Relaxed surfaces of YTa2N4 (Pnma)

Miller indices refer to the conventional cell with roughly a = 9.5 Å, b = 3.1 Å, c = 11.0 Å. A slab's termination, or an adsorbate's site, needn't be the most stable one. Unless it was free, the lattice is the bulk crystal's, which may come from another functional.

A (001) slab (16 N, 8 Ta and 4 Y atoms), relaxed in r2SCAN with the first 12 atoms held:
28
Lattice="3.0952 0 0 0 9.5277 0 0 0 25.724" pbc="T T F"
N 2.321 5.559 10.909
Ta 2.321 0.778 11.231
Ta 0.774 4.103 11.296
Y 0.774 7.202 11.825
N 2.321 2.784 11.948
N 0.774 0.247 12.512
N 0.774 5.011 13.212
N 2.321 7.548 13.776
Y 0.774 2.438 13.899
Ta 0.774 8.867 14.428
Ta 2.321 5.542 14.493
N 2.321 0.796 14.815
N 2.321 0.001 7.817
Y 2.321 2.225 8.516
N 0.774 6.769 8.466
Ta 0.774 8.78 8.796
N 0.774 4.058 8.901
Ta 2.321 5.524 8.958
N 0.774 1.277 9.87
N 2.321 8.447 10.401
N 2.321 3.683 15.323
N 0.774 6.041 15.854
Ta 2.321 0.76 16.766
N 0.774 8.822 16.823
Ta 0.774 4.016 16.928
Y 2.321 6.989 17.208
N 0.774 2.005 17.258
N 2.321 4.765 17.907

A (100) slab (32 N, 16 Ta and 8 Y atoms), relaxed in r2SCAN:
56
Lattice="3.0952 0 0 0 11.1232 0 0 0 34.2437" pbc="T T F"
Y 0.774 1.813 8.002
N 2.321 3.652 8.17
N 2.321 0.227 8.684
N 0.774 6.419 9.2
Ta 0.774 4.426 9.274
Ta 0.774 10.089 9.455
N 2.321 8.807 9.882
N 0.774 2.44 10.27
Ta 2.321 6.836 10.407
Ta 2.321 1.166 10.78
N 2.321 4.777 10.77
N 0.774 10.827 11.287
N 0.774 7.345 11.96
Y 0.774 3.839 12.346
Y 2.321 9.325 12.35
N 2.321 1.904 12.786
N 2.321 5.23 13.606
Ta 0.774 6.713 13.89
Ta 0.774 1.208 14.046
N 0.774 10.273 13.995
N 2.321 7.965 14.475
N 0.774 3.087 15.02
Ta 2.321 9.906 15.448
N 2.321 0.803 15.52
Ta 2.321 4.387 15.492
N 0.774 5.798 15.916
N 0.774 9.199 16.709
Y 2.321 7.262 17.072
Y 0.774 1.7 17.172
N 2.321 3.637 17.535
N 2.321 0.237 18.328
N 0.774 6.365 18.724
Ta 0.774 4.344 18.796
Ta 0.774 9.948 18.751
N 2.321 8.649 19.224
N 0.774 2.404 19.768
N 2.321 4.711 20.248
Ta 2.321 6.77 20.198
Ta 2.321 1.151 20.353
N 0.774 10.792 20.637
N 0.774 7.466 21.457
Y 0.774 3.763 21.894
Y 2.321 9.401 21.898
N 2.321 1.784 22.284
N 2.321 5.266 22.957
Ta 0.774 6.727 23.464
N 0.774 10.338 23.473
Ta 0.774 1.274 23.837
N 2.321 8.002 23.973
N 0.774 3.245 24.361
Ta 2.321 4.527 24.789
N 2.321 0.858 25.044
Ta 2.321 9.987 24.97
N 0.774 5.788 25.559
N 0.774 9.213 26.074
Y 2.321 7.375 26.242

A (101) slab (32 N, 16 Ta and 8 Y atoms), relaxed in r2SCAN with the first 27 atoms held:
56
Lattice="3.0952 0 0 0 14.6459 0 0 0 30.6421" pbc="T T F"
N 0.774 7.434 11.895
Y 2.321 11.736 12.32
N 2.321 4.617 12.748
Ta 2.321 8.675 12.749
N 0.774 13.5 12.972
N 2.321 1.146 13.103
Ta 0.774 5.971 13.326
N 0.774 10.029 13.327
Y 0.774 2.91 13.755
N 2.321 7.212 14.18
Ta 2.321 14.153 14.329
N 2.321 12.108 14.886
N 0.774 5.106 15.262
Ta 0.774 10.789 15.316
N 2.321 2.576 15.58
N 0.774 14.516 15.756
Y 0.774 7.585 16.023
N 2.321 9.44 15.973
Ta 2.321 4.479 16.498
Ta 0.774 1.719 16.813
N 0.774 11.405 17.338
Y 2.321 13.259 17.288
N 2.321 6.328 17.555
N 0.774 3.622 17.731
N 2.321 1.092 18.049
Ta 2.321 10.055 17.995
N 0.774 8.737 18.425
N 2.321 5.914 7.887
N 0.774 13.866 8.144
Ta 0.774 4.792 8.276
N 2.321 11.092 8.445
N 2.321 3.18 8.636
Y 0.774 1.455 8.941
Ta 2.321 13.075 9.018
Ta 0.774 10.446 9.58
Y 2.321 7.023 10.103
N 0.774 5.235 10.206
N 2.321 0.136 10.352
N 0.774 12.107 10.508
N 2.321 9.472 10.701
Ta 2.321 3.823 10.783
N 0.774 2.502 11.186
Ta 0.774 0.476 11.767
Ta 0.774 6.565 18.998
N 0.774 13.621 19.089
Y 2.321 3.374 19.567
Ta 2.321 0.34 20.055
N 2.321 7.448 20.177
N 2.321 10.814 20.193
N 0.774 1.548 20.417
N 0.774 5.02 20.404
Ta 0.774 12.339 20.499
Y 0.774 9.009 20.81
N 2.321 13.356 21.327
Ta 2.321 6.187 21.67
N 0.774 6.956 22.535

A (201) slab (48 N, 24 Ta and 12 Y atoms), relaxed in r2SCAN with the first 39 atoms held:
84
Lattice="3.0952 0 0 0 24.2008 0 0 0 29.2148" pbc="T T F"
Ta 2.321 23.689 11.886
N 2.321 11.299 12.029
Y 0.774 2.594 12.361
N 2.321 19.993 12.353
Ta 0.774 5.863 12.645
N 2.321 7.25 12.629
Ta 2.321 9.368 12.709
N 2.321 14.717 12.728
N 0.774 17.661 12.756
N 0.774 22.503 12.807
N 2.321 4.379 12.868
Y 0.774 12.787 13.178
N 2.321 0.937 13.447
Ta 0.774 15.836 13.684
Ta 2.321 18.59 13.942
N 0.774 9.288 14.179
Y 2.321 21.638 14.448
N 0.774 5.846 14.758
N 2.321 11.923 14.82
Ta 0.774 0.857 14.917
N 2.321 16.765 14.87
N 0.774 19.709 14.898
N 0.774 2.975 14.998
Ta 2.321 4.362 14.981
Y 2.321 7.631 15.265
N 0.774 14.433 15.273
N 0.774 23.127 15.597
Ta 0.774 10.737 15.74
Ta 2.321 13.464 16.265
N 2.321 1.074 16.408
N 2.321 9.768 16.733
Y 0.774 16.57 16.741
Ta 0.774 19.839 17.024
N 2.321 21.226 17.008
N 2.321 4.492 17.107
N 0.774 7.436 17.135
Ta 2.321 23.344 17.088
N 0.774 12.278 17.186
N 2.321 18.355 17.248
N 2.321 21.297 7.662
N 2.321 17.583 7.842
Y 0.774 12.999 8.292
N 2.321 14.781 8.252
Ta 0.774 16.243 8.306
Ta 2.321 19.573 8.379
N 2.321 0.623 8.503
N 0.774 3.59 8.461
Y 0.774 22.644 8.603
Ta 0.774 1.64 9.211
N 2.321 11.313 9.172
Ta 2.321 4.327 9.537
N 0.774 19.498 9.851
N 0.774 5.693 10.312
Y 2.321 7.565 10.305
N 0.774 16.248 10.25
N 2.321 22.127 10.44
N 2.321 2.727 10.539
Ta 0.774 11.045 10.479
N 0.774 13.316 10.542
Ta 2.321 14.715 10.699
N 0.774 0.47 10.963
Y 2.321 17.969 10.96
N 0.774 9.104 11.164
Ta 0.774 20.969 11.384
Y 0.774 2.597 17.548
N 2.321 14.952 17.757
Ta 0.774 5.713 18.285
Ta 2.321 8.468 18.4
N 0.774 23.209 18.48
Y 2.321 11.62 18.985
N 0.774 9.548 19.122
N 2.321 1.574 19.151
N 2.321 6.573 19.198
Ta 0.774 14.79 19.207
Ta 2.321 18.281 19.233
N 0.774 19.763 19.335
N 0.774 16.909 19.545
Y 2.321 21.579 19.497
N 0.774 4.035 19.605
N 0.774 13.075 19.901
Ta 0.774 0.293 20.319
Ta 2.321 2.947 20.469
N 2.321 23.44 20.884
N 0.774 1.965 21.418
